Relaxed structures from a DFT study of Sc in place of Al at the 180° domain wall on (10-10) in wurtzite AlN

They can include metastable forms and reference structures, such as a clean host or a free molecule. Learned potentials proposed many of the starting structures, and made any amorphous part.

The defect with the wall at one place (Al107N108Sc), relaxed in r2SCAN+rVV10:
216
Lattice="9.6921 0 0 0 9.6836 0 0.0002 1.6141 25.2301" pbc="T T T"
N 2.693 2.331 0.972
Al 4.628 2.331 0.98
N 7.539 2.331 0.974
Al 9.474 2.331 0.982
N 2.695 5.559 0.975
Al 4.629 5.559 0.983
N 7.537 5.559 0.979
Al 9.473 5.559 0.99
N 2.693 8.787 0.972
Al 4.628 8.787 0.98
N 7.539 8.787 0.974
Al 9.474 8.787 0.983
N 0.285 0.718 1.892
Al 2.187 0.718 1.88
N 5.131 0.718 1.891
Al 7.032 0.718 1.881
N 0.285 3.944 1.894
Al 2.187 3.945 1.881
N 5.131 3.944 1.892
Al 7.031 3.944 1.883
N 0.285 7.174 1.894
Al 2.187 7.173 1.881
N 5.131 7.174 1.892
Al 7.032 7.174 1.883
N 2.705 0.718 3.748
N 7.55 0.718 3.749
N 2.705 3.945 3.749
N 2.705 7.173 3.749
Al 4.609 0.718 3.755
Al 9.455 0.718 3.756
Al 4.609 3.945 3.756
N 7.55 3.945 3.75
Al 9.455 3.944 3.757
Al 4.609 7.173 3.756
N 7.551 7.174 3.75
Al 9.455 7.174 3.757
N 0.282 2.331 4.68
Al 2.186 2.331 4.673
N 5.128 2.331 4.68
Al 7.032 2.331 4.673
N 0.281 5.559 4.679
Al 2.186 5.559 4.672
N 5.128 5.559 4.679
Al 7.032 5.559 4.673
N 0.282 8.788 4.679
Al 2.186 8.788 4.672
N 5.128 8.788 4.679
Al 7.032 8.788 4.673
N 2.708 2.331 6.537
Al 4.609 2.331 6.548
N 7.554 2.331 6.537
Al 9.455 2.331 6.548
N 2.709 5.559 6.536
Al 4.609 5.559 6.547
N 7.554 5.559 6.537
Al 9.456 5.559 6.546
N 2.709 8.788 6.536
Al 4.609 8.788 6.547
N 7.554 8.787 6.537
Al 9.456 8.787 6.546
Al 2.206 0.718 7.447
Al 7.051 0.718 7.447
Al 2.206 3.945 7.447
Al 7.051 3.945 7.447
N 0.272 7.173 7.449
Al 2.207 7.173 7.444
Al 7.05 7.173 7.445
N 0.271 0.717 7.453
N 5.116 0.718 7.455
N 0.271 3.946 7.453
N 5.116 3.945 7.455
N 5.115 7.173 7.453
Al 0.368 0.717 9.385
N 2.303 0.717 9.381
Al 5.214 0.717 9.389
N 7.149 0.717 9.381
Al 0.368 3.946 9.385
N 2.303 3.946 9.38
Al 5.214 3.946 9.389
N 7.149 3.946 9.381
Al 0.369 7.173 9.38
N 2.304 7.173 9.377
Al 5.214 7.173 9.386
N 7.147 7.173 9.377
Al 2.81 2.332 10.289
N 4.712 2.332 10.3
Al 7.656 2.332 10.287
N 9.557 2.332 10.292
Al 2.811 5.561 10.287
N 4.711 5.56 10.298
Al 7.655 5.562 10.286
N 9.557 5.563 10.29
Al 2.811 8.786 10.287
N 4.711 8.786 10.298
Al 7.655 8.785 10.286
N 9.557 8.783 10.29
Al 0.391 5.567 12.149
Al 0.391 8.779 12.149
Al 0.386 2.332 12.154
N 2.291 2.332 12.157
Al 5.236 2.332 12.163
N 7.14 2.332 12.158
N 2.295 5.563 12.155
Al 5.233 5.562 12.162
N 7.135 5.564 12.153
N 2.295 8.784 12.155
Al 5.233 8.785 12.162
N 7.135 8.783 12.153
Al 2.81 3.946 13.083
N 4.714 3.946 13.087
Al 7.655 3.953 13.078
N 9.561 3.961 13.058
Al 2.809 7.173 13.09
N 4.715 7.173 13.094
Al 7.654 7.173 13.087
N 9.561 7.173 13.089
Al 2.81 10.4 13.082
N 4.714 10.4 13.087
Al 7.655 10.394 13.078
N 9.561 10.385 13.058
Al 0.39 3.956 14.909
Al 5.228 3.956 14.95
N 7.127 3.962 14.94
Al 0.39 10.39 14.909
Al 5.228 10.391 14.95
N 7.127 10.384 14.94
N 2.3 3.946 14.95
Al 0.384 7.173 14.956
N 2.289 7.173 14.956
Al 5.233 7.173 14.958
N 7.141 7.173 14.955
N 2.3 10.4 14.95
N 9.523 2.331 15.71
Al 7.633 2.331 15.826
Al 2.828 2.331 15.885
N 4.744 2.332 15.889
Al 2.806 5.56 15.89
N 4.711 5.562 15.891
Al 7.656 5.561 15.889
N 9.566 5.554 15.893
Al 2.806 8.786 15.889
N 4.711 8.784 15.891
Al 7.656 8.786 15.889
N 9.566 8.792 15.893
Sc 0.253 2.332 17.755
N 2.356 2.332 17.757
Al 5.26 2.332 17.758
N 7.221 2.332 17.756
Al 0.392 5.589 17.773
N 2.302 5.56 17.759
Al 5.228 5.568 17.755
N 7.126 5.574 17.75
Al 0.392 8.758 17.773
N 2.302 8.786 17.759
Al 5.227 8.779 17.755
N 7.126 8.773 17.75
Al 2.83 3.947 18.695
N 4.744 3.946 18.697
Al 7.634 3.995 18.724
Al 2.813 7.173 18.698
N 4.714 7.173 18.699
Al 7.657 7.173 18.692
N 9.563 7.173 18.7
Al 2.829 10.399 18.695
N 4.744 10.4 18.697
Al 7.634 10.351 18.724
N 9.523 4.089 18.786
N 9.523 10.258 18.786
N 2.3 3.95 20.563
Al 5.228 3.947 20.575
N 7.128 3.95 20.582
Al 0.389 3.977 20.597
Al 0.382 7.173 20.572
N 2.29 7.173 20.562
Al 5.235 7.173 20.564
N 7.143 7.173 20.561
Al 0.389 10.369 20.597
N 2.3 10.397 20.563
Al 5.228 10.399 20.575
N 7.128 10.397 20.582
Al 2.809 2.332 21.491
N 4.712 2.331 21.498
Al 7.659 2.332 21.494
N 9.566 2.331 21.496
Al 2.814 5.564 21.494
N 4.715 5.564 21.499
Al 7.659 5.564 21.503
N 9.562 5.574 21.529
Al 2.813 8.782 21.494
N 4.715 8.783 21.499
Al 7.659 8.782 21.503
N 9.562 8.772 21.529
Al 0.387 2.332 23.37
N 2.288 2.332 23.356
Al 5.234 2.332 23.367
N 7.136 2.332 23.358
Al 0.39 5.565 23.383
N 2.292 5.561 23.36
Al 5.232 5.561 23.369
N 7.133 5.562 23.364
Al 0.39 8.781 23.384
N 2.292 8.786 23.36
Al 5.232 8.786 23.369
N 7.133 8.785 23.364
Al 2.793 3.945 24.269
N 4.727 3.945 24.275
Al 7.638 3.946 24.271
N 9.573 3.945 24.28
Al 2.795 7.173 24.273
N 4.727 7.173 24.279
Al 7.638 7.173 24.277
N 9.574 7.173 24.294
Al 2.793 10.402 24.268
N 4.727 10.402 24.275
Al 7.638 10.401 24.27
N 9.573 10.401 24.28

The defect with the wall at one place (Al107N108Sc), relaxed in r2SCAN+rVV10:
216
Lattice="9.6921 0 0 0 9.6836 0 0.0002 1.6141 25.2301" pbc="T T T"
N 2.707 2.331 0.958
Al 4.641 2.331 0.967
N 7.55 2.331 0.958
Al 9.485 2.331 0.961
N 2.706 5.558 0.962
Al 4.64 5.558 0.97
N 7.551 5.558 0.962
Al 9.486 5.558 0.967
N 2.706 8.787 0.962
Al 4.64 8.787 0.97
N 7.551 8.787 0.962
Al 9.486 8.787 0.967
N 0.297 0.721 1.871
Al 2.199 0.719 1.867
N 5.143 0.718 1.879
Al 7.044 0.718 1.868
N 0.297 3.941 1.871
Al 2.199 3.942 1.867
N 5.143 3.944 1.879
Al 7.043 3.943 1.868
N 0.297 7.173 1.874
Al 2.199 7.173 1.869
N 5.143 7.173 1.881
Al 7.045 7.173 1.87
N 2.719 0.722 3.734
Al 4.622 0.719 3.743
N 7.56 0.72 3.736
Al 9.464 0.725 3.73
N 2.719 3.94 3.734
Al 4.622 3.942 3.743
N 7.56 3.942 3.736
Al 9.464 3.937 3.73
N 2.715 7.173 3.739
Al 4.619 7.173 3.744
N 7.564 7.173 3.738
Al 9.469 7.173 3.735
N 0.293 5.543 4.639
N 0.293 8.802 4.639
N 0.293 2.331 4.67
Al 2.201 2.331 4.668
N 5.139 2.331 4.675
Al 7.046 2.331 4.671
Al 2.2 5.551 4.659
N 5.14 5.558 4.668
Al 7.045 5.558 4.664
Al 2.2 8.794 4.659
N 5.14 8.788 4.668
Al 7.045 8.788 4.664
N 2.714 2.331 6.536
Al 4.621 2.331 6.539
N 7.565 2.331 6.537
Al 9.47 2.331 6.537
N 2.727 5.542 6.521
Al 4.626 5.548 6.531
Al 9.465 5.548 6.49
N 7.555 5.558 6.531
N 2.727 8.803 6.522
Al 4.626 8.797 6.531
N 7.555 8.787 6.531
Al 9.464 8.797 6.49
N 0.332 7.173 7.291
Al 2.221 7.173 7.407
N 0.289 0.712 7.474
Al 2.199 0.718 7.47
N 5.144 0.72 7.472
Al 7.049 0.718 7.471
N 0.289 3.95 7.474
Al 2.199 3.943 7.47
N 5.144 3.941 7.472
Al 7.049 3.944 7.47
N 5.111 7.173 7.47
Al 7.027 7.173 7.466
N 2.729 0.731 9.331
Al 4.627 0.725 9.336
N 7.553 0.718 9.341
N 2.729 3.93 9.331
Al 4.627 3.936 9.336
N 7.553 3.944 9.341
N 2.633 7.173 9.338
Al 4.594 7.173 9.34
N 7.499 7.173 9.338
Sc 9.602 7.173 9.336
Al 9.463 0.747 9.354
Al 9.463 3.915 9.354
N 0.292 2.331 10.281
Al 2.197 2.331 10.273
N 5.141 2.331 10.28
Al 7.042 2.331 10.28
Al 2.221 5.508 10.306
N 5.111 5.558 10.278
Al 7.025 5.557 10.276
Al 2.221 8.837 10.306
N 5.111 8.788 10.278
Al 7.025 8.788 10.276
N 0.332 5.415 10.367
N 0.331 8.93 10.367
N 2.712 2.331 12.142
Al 4.62 2.331 12.145
N 7.565 2.331 12.143
N 7.554 5.554 12.144
N 7.554 8.791 12.144
Al 9.473 2.331 12.153
Al 9.465 5.527 12.178
N 2.727 5.554 12.163
Al 4.627 5.557 12.156
N 2.727 8.791 12.163
Al 4.627 8.788 12.156
Al 9.465 8.818 12.178
N 0.293 3.93 13.11
Al 2.196 3.94 13.084
N 5.139 3.94 13.08
Al 7.041 3.94 13.075
N 0.289 7.173 13.077
Al 2.196 7.173 13.075
N 5.143 7.173 13.079
Al 7.046 7.173 13.072
N 0.293 10.415 13.11
Al 2.196 10.405 13.084
N 5.139 10.405 13.08
Al 7.041 10.405 13.075
N 2.722 3.942 14.945
N 7.563 3.943 14.941
N 2.719 7.173 14.939
Al 4.621 7.172 14.948
N 7.567 7.173 14.937
N 2.722 10.403 14.944
N 7.563 10.402 14.941
Al 4.622 3.943 14.951
Al 9.465 3.939 14.964
Al 9.468 7.173 14.951
Al 4.622 10.402 14.95
Al 9.465 10.406 14.964
Al 7.062 5.559 15.85
Al 7.062 8.786 15.85
N 0.281 2.331 15.875
Al 2.217 2.331 15.858
N 5.127 2.331 15.86
Al 7.06 2.331 15.854
N 0.281 5.559 15.861
Al 2.217 5.558 15.852
N 5.128 5.559 15.857
N 0.281 8.786 15.861
Al 2.217 8.787 15.851
N 5.128 8.786 15.856
Al 0.381 2.331 17.801
N 2.317 2.331 17.79
Al 5.225 2.331 17.794
N 7.16 2.331 17.786
Al 0.381 5.559 17.794
N 2.316 5.559 17.785
Al 5.226 5.559 17.791
N 7.161 5.559 17.783
Al 0.38 8.786 17.794
N 2.315 8.787 17.785
Al 5.226 8.786 17.791
N 7.161 8.786 17.783
Al 2.823 3.946 18.694
N 4.724 3.946 18.703
Al 7.668 3.945 18.692
N 9.569 3.946 18.705
Al 2.822 7.173 18.692
N 4.723 7.173 18.702
Al 7.668 7.173 18.691
N 9.569 7.173 18.703
Al 2.823 10.399 18.694
N 4.724 10.399 18.703
Al 7.668 10.4 18.692
N 9.569 10.399 18.706
Al 0.399 3.946 20.568
N 2.304 3.945 20.561
Al 5.246 3.945 20.567
N 7.15 3.945 20.56
Al 0.399 7.173 20.567
N 2.304 7.173 20.56
Al 5.246 7.173 20.567
N 7.15 7.173 20.559
Al 0.399 10.4 20.568
N 2.304 10.4 20.561
Al 5.246 10.4 20.567
N 7.15 10.4 20.56
Al 2.822 2.331 21.484
N 4.727 2.331 21.49
Al 7.668 2.331 21.483
N 9.573 2.331 21.49
Al 2.823 5.559 21.484
N 4.727 5.559 21.49
Al 7.668 5.559 21.483
N 9.573 5.559 21.49
Al 2.822 8.786 21.485
N 4.727 8.786 21.491
Al 7.668 8.786 21.484
N 9.573 8.786 21.491
N 2.3 2.331 23.348
N 7.146 2.33 23.347
N 2.3 5.559 23.348
N 7.146 5.56 23.347
N 2.3 8.787 23.349
N 7.146 8.787 23.348
Al 0.399 2.331 23.358
Al 5.245 2.33 23.358
Al 0.399 5.559 23.358
Al 5.245 5.559 23.358
Al 0.399 8.787 23.359
Al 5.245 8.787 23.359
Al 2.804 3.945 24.257
N 4.739 3.945 24.264
Al 7.648 3.945 24.256
N 9.582 3.945 24.261
Al 2.803 7.173 24.259
N 4.738 7.173 24.266
Al 7.649 7.173 24.258
N 9.584 7.173 24.264
Al 2.804 10.401 24.259
N 4.738 10.401 24.266
Al 7.649 10.401 24.258
N 9.583 10.401 24.264

The defect with the wall at one place (Al107N108Sc), relaxed in r2SCAN+rVV10:
216
Lattice="9.6921 0 0 0 9.6836 0 0.0002 1.6141 25.2301" pbc="T T T"
N 2.694 2.331 0.962
Al 4.629 2.331 0.97
N 7.54 2.331 0.963
Al 9.475 2.331 0.969
N 2.694 5.56 0.962
Al 4.629 5.56 0.97
N 7.54 5.56 0.963
Al 9.475 5.56 0.969
N 2.694 8.787 0.963
Al 4.629 8.787 0.971
N 7.54 8.787 0.964
Al 9.475 8.787 0.971
N 0.286 0.718 1.879
Al 2.187 0.718 1.87
N 5.132 0.718 1.881
Al 7.033 0.718 1.871
N 0.286 3.946 1.876
Al 2.187 3.946 1.868
N 5.132 3.946 1.879
Al 7.033 3.946 1.868
N 0.286 7.173 1.88
Al 2.187 7.173 1.87
N 5.132 7.173 1.881
Al 7.033 7.174 1.871
N 2.706 0.718 3.738
Al 4.61 0.718 3.745
N 7.552 0.718 3.739
Al 9.456 0.719 3.743
N 2.707 3.946 3.734
Al 4.61 3.946 3.743
N 7.551 3.946 3.736
Al 9.455 3.946 3.738
N 2.706 7.173 3.738
Al 4.61 7.173 3.745
N 7.552 7.173 3.739
Al 9.456 7.173 3.744
N 0.283 2.336 4.662
Al 2.188 2.334 4.66
N 5.129 2.333 4.668
Al 7.033 2.333 4.661
N 0.283 5.556 4.662
Al 2.188 5.557 4.66
N 5.129 5.558 4.668
Al 7.033 5.558 4.661
N 0.281 8.787 4.665
Al 2.185 8.787 4.66
N 5.131 8.787 4.669
Al 7.035 8.788 4.664
N 2.712 2.338 6.524
Al 4.611 2.336 6.536
N 7.554 2.334 6.526
Al 9.457 2.337 6.527
N 2.712 5.553 6.524
Al 4.611 5.555 6.536
N 7.554 5.558 6.526
Al 9.457 5.555 6.527
N 2.711 8.787 6.522
Al 4.61 8.787 6.534
N 7.555 8.787 6.534
Al 9.46 8.787 6.536
N 0.285 0.731 7.417
Al 2.218 0.721 7.428
N 5.109 0.719 7.444
Al 7.044 0.723 7.436
N 0.268 3.946 7.448
Al 2.203 3.946 7.441
Al 7.054 3.946 7.444
N 0.285 7.16 7.417
Al 2.218 7.17 7.428
N 5.109 7.172 7.444
Al 7.043 7.168 7.436
N 5.12 3.946 7.452
Al 0.37 0.73 9.336
Al 0.37 7.161 9.336
N 2.311 0.719 9.37
Al 5.204 0.728 9.38
N 7.13 0.736 9.369
Al 0.363 3.946 9.386
N 2.296 3.946 9.379
Al 5.215 3.946 9.388
N 7.151 3.946 9.38
N 2.311 7.173 9.37
Al 5.204 7.163 9.38
N 7.13 7.156 9.369
N 9.515 8.788 10.116
Al 7.632 8.787 10.227
Al 2.804 2.333 10.291
N 4.704 2.336 10.303
Al 7.653 2.333 10.294
N 9.559 2.326 10.305
Al 2.804 5.558 10.291
N 4.704 5.555 10.303
Al 7.653 5.558 10.294
N 9.559 5.566 10.305
Al 2.825 8.787 10.286
N 4.735 8.787 10.301
N 2.299 2.332 12.168
Al 5.226 2.34 12.168
N 7.123 2.346 12.16
Al 0.392 2.361 12.186
Al 0.392 5.53 12.186
N 7.123 5.545 12.16
N 2.299 5.559 12.168
Al 5.226 5.551 12.168
Sc 0.251 8.787 12.165
N 2.351 8.787 12.164
Al 5.26 8.787 12.171
N 7.218 8.787 12.165
Al 2.809 3.946 13.106
N 4.711 3.946 13.109
Al 7.654 3.946 13.101
N 9.56 3.946 13.109
Al 7.63 7.124 13.133
Al 2.825 7.172 13.103
N 4.741 7.173 13.105
Al 2.825 10.403 13.103
N 4.741 10.402 13.105
Al 7.63 10.451 13.133
N 9.521 0.86 13.194
N 9.521 7.031 13.195
Al 0.38 3.946 14.98
N 2.288 3.946 14.971
Al 5.233 3.946 14.972
N 7.141 3.946 14.97
Al 0.388 7.142 15.005
N 2.298 7.169 14.972
Al 5.226 7.172 14.983
N 7.125 7.169 14.991
Al 0.388 10.433 15.005
N 2.298 10.406 14.972
Al 5.226 10.403 14.983
N 7.126 10.406 14.991
Al 2.809 2.337 15.908
N 4.713 2.336 15.907
Al 7.655 2.336 15.916
N 9.56 2.347 15.937
N 9.56 5.545 15.937
Al 2.809 5.555 15.908
N 4.713 5.555 15.907
Al 7.655 5.555 15.916
Al 2.805 8.787 15.905
N 4.709 8.787 15.907
Al 7.655 8.787 15.907
N 9.564 8.787 15.904
Al 0.387 2.338 17.785
N 2.293 2.333 17.772
Al 5.23 2.333 17.772
N 7.134 2.334 17.775
Al 0.387 5.553 17.786
N 2.293 5.558 17.772
Al 5.23 5.558 17.772
N 7.134 5.557 17.775
Al 0.384 8.787 17.772
N 2.29 8.787 17.768
Al 5.231 8.787 17.769
N 7.138 8.787 17.77
Al 2.811 3.946 18.703
N 4.714 3.946 18.703
Al 7.654 3.946 18.706
N 9.56 3.946 18.716
Al 2.809 7.174 18.699
N 4.714 7.174 18.699
Al 7.654 7.173 18.7
N 9.56 7.173 18.703
Al 2.809 10.401 18.699
N 4.714 10.401 18.699
Al 7.654 10.402 18.7
N 9.56 10.402 18.703
Al 0.386 3.946 20.572
N 2.292 3.946 20.565
Al 5.231 3.946 20.566
N 7.136 3.946 20.566
Al 0.385 7.174 20.566
N 2.292 7.174 20.561
Al 5.231 7.174 20.563
N 7.137 7.174 20.562
Al 0.385 10.401 20.565
N 2.292 10.401 20.561
Al 5.231 10.401 20.563
N 7.137 10.402 20.562
Al 2.811 2.331 21.488
N 4.715 2.331 21.492
Al 7.657 2.331 21.489
N 9.561 2.33 21.495
Al 2.811 5.56 21.488
N 4.715 5.56 21.492
Al 7.657 5.56 21.488
N 9.561 5.561 21.495
Al 2.811 8.788 21.486
N 4.715 8.788 21.491
Al 7.657 8.788 21.487
N 9.561 8.788 21.493
N 2.289 8.788 23.349
N 7.134 8.788 23.35
Al 0.387 2.331 23.361
N 2.289 2.331 23.35
Al 5.233 2.331 23.36
N 7.134 2.331 23.351
Al 0.387 5.56 23.361
N 2.289 5.56 23.35
Al 5.233 5.56 23.36
N 7.134 5.56 23.351
Al 0.387 8.788 23.36
Al 5.233 8.788 23.359
Al 2.792 3.946 24.26
N 4.727 3.946 24.267
Al 7.638 3.946 24.26
N 9.572 3.946 24.267
Al 2.792 7.174 24.26
N 4.727 7.174 24.267
Al 7.638 7.174 24.26
N 9.572 7.174 24.267
Al 2.792 10.401 24.261
N 4.727 10.401 24.267
Al 7.638 10.401 24.261
N 9.572 10.401 24.268

The defect with the wall at one place (Al107N108Sc), relaxed in r2SCAN+rVV10:
216
Lattice="9.6921 0 0 0 9.6836 0 0.0002 1.6141 25.2301" pbc="T T T"
N 2.695 2.331 0.963
Al 4.629 2.331 0.97
N 7.54 2.331 0.963
Al 9.475 2.331 0.968
N 2.695 5.56 0.963
Al 4.629 5.56 0.97
N 7.54 5.56 0.963
Al 9.475 5.56 0.969
N 2.695 8.787 0.964
Al 4.629 8.787 0.971
N 7.54 8.787 0.964
Al 9.475 8.787 0.97
N 0.287 0.718 1.879
Al 2.188 0.718 1.871
N 5.133 0.718 1.882
Al 7.034 0.718 1.871
N 0.287 3.946 1.875
Al 2.188 3.946 1.869
N 5.132 3.946 1.88
Al 7.033 3.946 1.869
N 0.287 7.173 1.879
Al 2.188 7.173 1.871
N 5.133 7.173 1.882
Al 7.034 7.173 1.871
N 2.707 0.718 3.739
Al 4.611 0.718 3.745
N 7.553 0.718 3.739
Al 9.457 0.719 3.741
N 2.708 3.946 3.736
Al 4.611 3.946 3.744
N 7.552 3.946 3.736
Al 9.456 3.946 3.736
N 2.707 7.173 3.739
Al 4.611 7.173 3.745
N 7.553 7.173 3.74
Al 9.457 7.172 3.741
N 0.285 2.336 4.66
Al 2.192 2.333 4.665
N 5.13 2.332 4.67
Al 7.035 2.333 4.665
N 0.285 5.555 4.66
Al 2.192 5.558 4.665
N 5.13 5.559 4.67
Al 7.035 5.558 4.665
N 0.285 8.787 4.663
Al 2.191 8.787 4.665
N 5.131 8.787 4.671
Al 7.038 8.787 4.667
N 2.711 2.336 6.529
Al 4.616 2.333 6.535
N 7.552 2.335 6.528
Al 9.459 2.34 6.519
N 2.711 5.556 6.529
Al 4.616 5.558 6.535
N 7.552 5.556 6.528
Al 9.459 5.551 6.519
N 2.708 8.787 6.53
Al 4.614 8.787 6.535
N 7.557 8.787 6.532
Al 9.465 8.787 6.524
N 0.289 0.734 7.427
N 0.289 7.157 7.427
Al 2.193 0.722 7.452
N 5.132 0.717 7.464
Al 7.034 0.721 7.451
N 0.284 3.946 7.463
Al 2.189 3.946 7.459
N 5.132 3.946 7.468
Al 7.036 3.946 7.461
Al 2.193 7.169 7.452
N 5.131 7.174 7.464
Al 7.033 7.17 7.451
N 2.722 0.721 9.318
Al 4.621 0.719 9.337
N 7.558 0.729 9.316
Al 9.461 0.737 9.279
N 2.708 3.946 9.325
Al 4.609 3.946 9.334
N 7.559 3.946 9.329
Al 9.462 3.946 9.338
N 2.722 7.17 9.318
Al 4.621 7.172 9.337
N 7.558 7.162 9.316
Al 9.461 7.154 9.279
N 0.286 8.787 10.072
Al 2.213 2.329 10.241
N 5.114 2.334 10.248
Al 7.049 2.336 10.244
Al 2.213 5.563 10.241
N 5.114 5.557 10.248
Al 7.049 5.556 10.244
Al 2.201 8.787 10.213
Al 7.076 8.787 10.218
N 0.277 2.328 10.251
N 0.277 5.564 10.251
N 5.152 8.787 10.257
N 2.316 2.333 12.179
Al 5.201 2.338 12.185
N 7.126 2.347 12.18
Al 0.379 2.363 12.202
Al 0.379 5.528 12.202
N 7.126 5.544 12.18
N 2.316 5.558 12.179
Al 5.201 5.553 12.185
Sc 0.163 8.787 12.16
N 2.324 8.787 12.15
Al 5.241 8.787 12.187
N 7.251 8.787 12.185
Al 2.81 3.946 13.102
N 4.706 3.946 13.112
Al 7.654 3.945 13.097
N 9.556 3.946 13.111
Al 7.629 7.111 13.14
Al 2.811 7.183 13.085
N 4.729 7.179 13.105
Al 2.811 10.391 13.085
N 4.729 10.395 13.105
Al 7.629 10.463 13.14
N 9.515 0.868 13.2
N 9.515 7.023 13.2
Al 0.378 3.946 14.984
N 2.284 3.946 14.969
Al 5.233 3.946 14.976
N 7.139 3.946 14.972
Al 0.389 7.142 15.007
N 2.296 7.171 14.967
Al 5.218 7.173 14.986
N 7.118 7.168 14.994
Al 0.389 10.432 15.007
N 2.296 10.404 14.967
Al 5.218 10.402 14.986
N 7.118 10.406 14.994
Al 2.805 2.336 15.903
N 4.709 2.336 15.907
Al 7.651 2.337 15.918
N 9.557 2.346 15.938
N 9.557 5.545 15.938
Al 2.805 5.556 15.903
N 4.709 5.555 15.907
Al 7.651 5.554 15.918
Al 2.799 8.787 15.902
N 4.704 8.787 15.908
Al 7.65 8.787 15.908
N 9.559 8.787 15.903
Al 0.385 2.338 17.786
N 2.291 2.333 17.771
Al 5.226 2.333 17.772
N 7.131 2.334 17.776
Al 0.385 5.553 17.786
N 2.291 5.558 17.771
Al 5.226 5.558 17.772
N 7.131 5.557 17.776
Al 0.38 8.787 17.772
N 2.286 8.787 17.767
Al 5.228 8.787 17.77
N 7.135 8.787 17.771
Al 2.808 3.946 18.702
N 4.711 3.946 18.703
Al 7.651 3.946 18.707
N 9.557 3.946 18.716
Al 2.806 7.174 18.698
N 4.711 7.174 18.699
Al 7.651 7.173 18.701
N 9.557 7.173 18.704
Al 2.806 10.401 18.698
N 4.711 10.401 18.699
Al 7.651 10.402 18.701
N 9.557 10.401 18.703
Al 0.384 3.946 20.572
N 2.291 3.946 20.564
Al 5.229 3.946 20.566
N 7.134 3.946 20.567
Al 0.383 7.174 20.566
N 2.29 7.174 20.561
Al 5.229 7.174 20.563
N 7.135 7.174 20.563
Al 0.383 10.401 20.565
N 2.29 10.401 20.561
Al 5.229 10.401 20.563
N 7.135 10.401 20.563
Al 2.81 2.331 21.488
N 4.713 2.331 21.492
Al 7.655 2.331 21.489
N 9.559 2.33 21.495
Al 2.81 5.56 21.488
N 4.713 5.56 21.492
Al 7.655 5.56 21.489
N 9.559 5.561 21.495
Al 2.81 8.787 21.486
N 4.713 8.787 21.491
Al 7.655 8.787 21.487
N 9.559 8.787 21.493
N 2.288 8.788 23.35
Al 0.386 2.331 23.361
N 2.288 2.331 23.351
Al 5.232 2.331 23.36
N 7.133 2.331 23.351
Al 0.386 5.56 23.361
N 2.288 5.56 23.351
Al 5.232 5.56 23.36
N 7.133 5.56 23.351
Al 0.386 8.788 23.36
Al 5.232 8.788 23.359
N 7.133 8.788 23.35
Al 2.792 3.946 24.26
N 4.726 3.946 24.267
Al 7.637 3.946 24.26
N 9.572 3.945 24.267
Al 2.792 7.174 24.261
N 4.726 7.174 24.267
Al 7.637 7.174 24.26
N 9.572 7.174 24.267
Al 2.792 10.401 24.261
N 4.726 10.401 24.268
Al 7.637 10.401 24.261
N 9.572 10.401 24.268
